Relaxed structures: Pm-3m MgAu(111) on R3m ZrCl2(0001)

4 cells of MgAu(111) on 7 of ZrCl2(0001), with [1-10] along [41-50]; the film is strained by −2.6% and −2.6% in the plane and +2.1% along its normal. The learned potential PET-MAD placed the film on the substrate, for up to three pairs of terminations. DFT then relaxed up to 6 Å on each side of the interface, with the rest of the substrate held and the rest of the film rigid, and the same atoms of each slab alone.

The interface (28 Au, 56 Cl, 28 Mg and 28 Zr atoms), relaxed in r2SCAN+rVV10:
140
Lattice="-1.6944 8.8046 0 -6.7778 -5.8697 0 0 0 51.2" pbc="T T F"
Cl -6.777 -1.958 6.667
Cl -3.388 -1.958 6.667
Cl -5.083 0.977 6.667
Cl -1.694 0.977 6.667
Cl -6.777 3.912 6.667
Cl -3.388 3.912 6.667
Cl -1.694 6.847 6.667
Zr -5.084 -2.935 8.385
Zr -6.778 0 8.385
Zr -3.389 0 8.385
Zr -0.001 0 8.385
Zr -5.084 2.935 8.385
Zr -1.695 2.935 8.385
Zr -3.389 5.87 8.385
Cl -6.778 -1.957 10.098
Cl -3.389 -1.957 10.098
Cl -5.083 0.978 10.098
Cl -1.694 0.978 10.098
Cl -6.778 3.913 10.098
Cl -3.389 3.913 10.098
Cl -1.694 6.848 10.098
Cl -5.083 -2.935 13.122
Cl -6.778 0 13.122
Cl -3.389 0 13.122
Cl 0 0 13.122
Cl -5.083 2.935 13.122
Cl -1.694 2.935 13.122
Cl -3.389 5.87 13.122
Zr -6.778 -3.913 14.835
Zr -5.083 -0.978 14.835
Zr -1.694 -0.978 14.835
Zr -6.778 1.957 14.835
Zr -3.389 1.957 14.835
Zr -5.083 4.891 14.835
Zr -1.694 4.891 14.835
Cl -5.083 -2.935 16.55
Cl -6.778 0 16.55
Cl -3.389 0 16.55
Cl 0 0 16.55
Cl -5.083 2.935 16.55
Cl -1.694 2.935 16.55
Cl -3.389 5.87 16.55
Cl -6.778 -3.913 19.596
Cl -5.083 -0.978 19.596
Cl -1.694 -0.978 19.596
Cl -6.778 1.957 19.596
Cl -3.389 1.957 19.596
Cl -5.083 4.891 19.596
Cl -1.694 4.891 19.596
Zr -6.778 -1.957 21.31
Zr -3.389 -1.957 21.31
Zr -5.083 0.978 21.31
Zr -1.694 0.978 21.31
Zr -6.778 3.913 21.31
Zr -3.389 3.913 21.31
Zr -1.694 6.848 21.31
Cl -6.778 -3.913 23.024
Cl -5.083 -0.978 23.024
Cl -1.694 -0.978 23.024
Cl -6.778 1.957 23.024
Cl -3.389 1.957 23.024
Cl -5.083 4.891 23.024
Cl -1.694 4.891 23.024
Cl -6.776 -1.962 26.038
Cl -3.389 -1.964 26.042
Cl -5.082 0.969 26.042
Cl -1.694 0.966 26.039
Cl -6.779 3.905 26.041
Cl -3.392 3.905 26.038
Cl -1.696 6.84 26.042
Zr -1.694 2.925 27.745
Zr -5.083 -2.943 27.754
Zr -6.778 -0.006 27.753
Zr -3.388 -0.01 27.756
Zr -5.086 2.925 27.753
Zr -3.391 5.861 27.754
Zr -1.693 8.795 27.754
Cl -6.783 -1.964 29.459
Cl -3.389 -1.966 29.477
Cl -5.084 0.97 29.471
Cl -1.69 0.976 29.463
Cl -6.777 3.905 29.471
Cl -3.387 3.9 29.459
Cl -1.698 6.838 29.47
Au -6.923 1.79 32.448
Au -6.089 -2.614 32.474
Au -2.684 0.324 32.469
Au -3.533 4.713 32.473
Mg -6.92 -5.065 33.03
Mg -3.537 -2.129 32.983
Mg -7.776 -0.65 33.033
Mg -4.388 2.267 33.033
Au -5.236 -0.194 34.021
Au -1.847 2.75 34.032
Au -6.08 4.219 34.015
Au -2.703 7.151 34.023
Mg -6.074 -2.614 35.114
Mg -2.69 0.322 35.112
Mg -6.924 1.79 35.102
Mg -3.538 4.727 35.113
Au -6.916 -5.037 35.974
Au -3.527 -2.1 35.972
Au -7.765 -0.633 35.976
Au -4.376 2.299 35.976
Mg -5.226 -0.155 36.926
Mg -1.837 2.78 36.928
Mg -6.073 4.247 36.925
Mg -2.684 7.183 36.927
Au -6.081 -2.623 37.918
Au -2.692 0.312 37.918
Au -6.928 1.779 37.918
Au -3.54 4.714 37.918
Mg -6.928 -5.069 38.876
Mg -3.54 -2.134 38.876
Mg -7.776 -0.667 38.876
Mg -4.387 2.268 38.876
Au -5.234 -0.178 39.837
Au -1.845 2.757 39.837
Au -6.081 4.224 39.837
Au -2.692 7.159 39.837
Mg -6.081 -2.624 40.791
Mg -2.692 0.311 40.791
Mg -6.928 1.778 40.791
Mg -3.539 4.713 40.791
Au -6.929 -5.07 41.717
Au -3.541 -2.135 41.717
Au -7.777 -0.668 41.717
Au -4.388 2.267 41.717
Mg -5.236 -0.179 42.735
Mg -1.847 2.756 42.735
Mg -6.083 4.223 42.735
Mg -2.695 7.158 42.735
Au -6.081 -2.624 43.659
Au -2.692 0.311 43.659
Au -6.928 1.779 43.659
Au -3.539 4.713 43.659
Mg -3.542 -2.135 44.583
Mg -0.154 0.8 44.583
Mg -4.39 2.267 44.583
Mg -1.001 5.202 44.583

The strained slab of Pm-3m MgAu(111) alone (28 Au and 28 Mg atoms), relaxed in r2SCAN+rVV10:
56
Lattice="-1.6944 8.8046 0 -6.7778 -5.8697 0 0 0 25.6" pbc="T T F"
Au -6.073 -2.604 6.762
Au -2.684 0.331 6.762
Au -6.92 1.798 6.762
Au -3.531 4.733 6.762
Mg -6.921 -5.052 7.278
Mg -3.532 -2.117 7.278
Mg -7.768 -0.65 7.278
Mg -4.379 2.285 7.278
Au -5.232 -0.178 8.316
Au -1.843 2.757 8.316
Au -6.079 4.225 8.316
Au -2.69 7.16 8.316
Mg -6.072 -2.604 9.403
Mg -2.684 0.331 9.403
Mg -6.92 1.798 9.403
Mg -3.531 4.733 9.403
Au -6.912 -5.028 10.26
Au -3.523 -2.094 10.26
Au -7.76 -0.626 10.26
Au -4.371 2.309 10.26
Mg -5.222 -0.148 11.218
Mg -1.833 2.787 11.218
Mg -6.069 4.254 11.218
Mg -2.68 7.189 11.218
Au -6.077 -2.616 12.207
Au -2.688 0.319 12.207
Au -6.924 1.786 12.207
Au -3.535 4.721 12.207
Mg -6.924 -5.062 13.166
Mg -3.535 -2.127 13.166
Mg -7.771 -0.66 13.166
Mg -4.382 2.275 13.166
Au -5.229 -0.171 14.126
Au -1.841 2.764 14.126
Au -6.077 4.231 14.126
Au -2.688 7.166 14.126
Mg -6.076 -2.617 15.08
Mg -2.687 0.318 15.08
Mg -6.923 1.785 15.08
Mg -3.534 4.72 15.08
Au -6.925 -5.063 16.006
Au -3.536 -2.128 16.006
Au -7.772 -0.661 16.006
Au -4.383 2.274 16.006
Mg -5.232 -0.172 17.024
Mg -1.843 2.763 17.024
Mg -6.079 4.23 17.024
Mg -2.69 7.165 17.024
Au -6.076 -2.617 17.948
Au -2.688 0.318 17.948
Au -6.924 1.786 17.948
Au -3.535 4.721 17.948
Mg -6.927 -5.063 18.872
Mg -3.538 -2.128 18.872
Mg -7.774 -0.66 18.872
Mg -4.385 2.274 18.872

The interface (28 Au, 56 Cl, 28 Mg and 28 Zr atoms), relaxed in r2SCAN+rVV10:
140
Lattice="-1.6944 8.8046 0 -6.7778 -5.8697 0 0 0 51.2" pbc="T T F"
Cl -6.777 -1.958 6.777
Cl -3.388 -1.958 6.777
Cl -5.083 0.977 6.777
Cl -1.694 0.977 6.777
Cl -6.777 3.912 6.777
Cl -3.388 3.912 6.777
Cl -1.694 6.847 6.777
Zr -5.084 -2.935 8.494
Zr -6.778 0 8.494
Zr -3.389 0 8.494
Zr -0.001 0 8.494
Zr -5.084 2.935 8.494
Zr -1.695 2.935 8.494
Zr -3.389 5.87 8.494
Cl -6.778 -1.957 10.207
Cl -3.389 -1.957 10.207
Cl -5.083 0.978 10.207
Cl -1.694 0.978 10.207
Cl -6.778 3.913 10.207
Cl -3.389 3.913 10.207
Cl -1.694 6.848 10.207
Cl -5.083 -2.935 13.231
Cl -6.778 0 13.231
Cl -3.389 0 13.231
Cl 0 0 13.231
Cl -5.083 2.935 13.231
Cl -1.694 2.935 13.231
Cl -3.389 5.87 13.231
Zr -6.778 -3.913 14.945
Zr -5.083 -0.978 14.945
Zr -1.694 -0.978 14.945
Zr -6.778 1.957 14.945
Zr -3.389 1.957 14.945
Zr -5.083 4.891 14.945
Zr -1.694 4.891 14.945
Cl -5.083 -2.935 16.659
Cl -6.778 0 16.659
Cl -3.389 0 16.659
Cl 0 0 16.659
Cl -5.083 2.935 16.659
Cl -1.694 2.935 16.659
Cl -3.389 5.87 16.659
Cl -6.778 -3.913 19.706
Cl -5.083 -0.978 19.706
Cl -1.694 -0.978 19.706
Cl -6.778 1.957 19.706
Cl -3.389 1.957 19.706
Cl -5.083 4.891 19.706
Cl -1.694 4.891 19.706
Zr -6.778 -1.957 21.419
Zr -3.389 -1.957 21.419
Zr -5.083 0.978 21.419
Zr -1.694 0.978 21.419
Zr -6.778 3.913 21.419
Zr -3.389 3.913 21.419
Zr -1.694 6.848 21.419
Cl -6.778 -3.913 23.133
Cl -5.083 -0.978 23.133
Cl -1.694 -0.978 23.133
Cl -6.778 1.957 23.133
Cl -3.389 1.957 23.133
Cl -5.083 4.891 23.133
Cl -1.694 4.891 23.133
Cl -6.786 -1.965 26.124
Cl -3.386 -1.961 26.128
Cl -5.085 0.976 26.139
Cl -1.7 0.967 26.135
Cl -6.774 3.898 26.132
Cl -3.392 3.9 26.14
Cl -1.698 6.84 26.13
Zr -5.084 -2.943 27.83
Zr -6.782 -0.01 27.841
Zr -1.694 2.92 27.848
Zr -3.388 5.859 27.846
Zr -1.696 8.795 27.845
Zr -3.394 -0.01 27.85
Zr -5.084 2.928 27.86
Cl -6.776 -1.97 29.546
Cl -3.393 -1.966 29.558
Cl -1.693 0.948 29.589
Cl -5.107 0.967 29.603
Cl -6.782 3.919 29.571
Cl -3.373 3.91 29.607
Cl -1.698 6.84 29.57
Mg -5.127 -3.319 32.389
Mg -1.737 -0.343 32.375
Mg -5.948 1.096 32.358
Mg -2.618 4.028 32.356
Au -6.84 -1.374 33.261
Au -3.439 1.569 33.312
Au -7.673 3.015 33.282
Au -4.29 5.974 33.286
Mg -4.292 -0.864 34.18
Mg -0.885 2.073 34.184
Mg -5.131 3.543 34.188
Mg -1.74 6.467 34.167
Au -5.12 -3.281 35.235
Au -1.735 -0.35 35.225
Au -5.971 1.122 35.226
Au -2.577 4.049 35.225
Mg -6.818 -1.33 36.132
Mg -7.667 3.072 36.139
Mg -4.273 6.006 36.139
Mg -3.429 1.602 36.15
Au -4.28 -0.852 37.029
Au -0.888 2.086 37.031
Au -5.127 3.554 37.031
Au -1.736 6.486 37.017
Mg -5.114 -3.261 38.059
Mg -1.725 -0.326 38.059
Mg -5.961 1.141 38.059
Mg -2.572 4.076 38.059
Au -6.808 -1.305 39.017
Au -3.419 1.63 39.017
Au -7.655 3.098 39.017
Au -4.266 6.032 39.017
Mg -4.267 -0.816 39.982
Mg -0.878 2.119 39.982
Mg -5.114 3.586 39.982
Mg -1.725 6.521 39.982
Au -5.115 -3.262 40.926
Au -1.726 -0.327 40.926
Au -5.962 1.141 40.926
Au -2.573 4.076 40.926
Mg -6.811 -1.306 41.83
Mg -3.422 1.629 41.83
Mg -7.658 3.097 41.83
Mg -4.269 6.032 41.83
Au -4.268 -0.817 42.89
Au -0.879 2.118 42.89
Au -5.115 3.585 42.89
Au -1.727 6.52 42.89
Mg -5.115 -3.264 43.851
Mg -1.726 -0.329 43.851
Mg -5.963 1.139 43.851
Mg -2.574 4.074 43.851
Au -6.809 -1.308 44.498
Au -3.42 1.627 44.498
Au -7.656 3.094 44.498
Au -4.267 6.029 44.498

The strained slab of Pm-3m MgAu(111) alone (28 Au and 28 Mg atoms), relaxed in r2SCAN+rVV10:
56
Lattice="-1.6944 8.8046 0 -6.7778 -5.8697 0 0 0 25.6" pbc="T T F"
Mg -5.141 -3.342 6.729
Mg -1.753 -0.407 6.729
Mg -5.989 1.06 6.729
Mg -2.6 3.995 6.729
Au -6.846 -1.415 7.655
Au -3.457 1.52 7.655
Au -7.694 2.987 7.655
Au -4.305 5.922 7.655
Mg -4.296 -0.903 8.56
Mg -0.908 2.032 8.56
Mg -5.144 3.5 8.56
Mg -1.755 6.434 8.56
Au -5.135 -3.323 9.601
Au -1.746 -0.388 9.601
Au -5.982 1.08 9.601
Au -2.593 4.015 9.601
Mg -6.831 -1.371 10.507
Mg -3.442 1.563 10.507
Mg -7.678 3.031 10.507
Mg -4.289 5.966 10.507
Au -4.292 -0.892 11.416
Au -0.903 2.043 11.416
Au -5.14 3.51 11.416
Au -1.751 6.445 11.416
Mg -5.128 -3.304 12.431
Mg -1.739 -0.37 12.431
Mg -5.975 1.098 12.431
Mg -2.586 4.033 12.431
Au -6.822 -1.348 13.39
Au -3.433 1.587 13.39
Au -7.669 3.054 13.39
Au -4.281 5.989 13.39
Mg -4.282 -0.859 14.355
Mg -0.893 2.076 14.355
Mg -5.129 3.543 14.355
Mg -1.74 6.478 14.355
Au -5.129 -3.305 15.299
Au -1.74 -0.37 15.299
Au -5.976 1.097 15.299
Au -2.588 4.032 15.299
Mg -6.825 -1.349 16.202
Mg -3.436 1.586 16.202
Mg -7.672 3.054 16.202
Mg -4.283 5.988 16.202
Au -4.283 -0.86 17.263
Au -0.894 2.075 17.263
Au -5.13 3.542 17.263
Au -1.741 6.477 17.263
Mg -5.13 -3.307 18.224
Mg -1.741 -0.372 18.224
Mg -5.977 1.095 18.224
Mg -2.588 4.03 18.224
Au -6.823 -1.352 18.87
Au -3.434 1.583 18.87
Au -7.67 3.051 18.87
Au -4.281 5.986 18.87
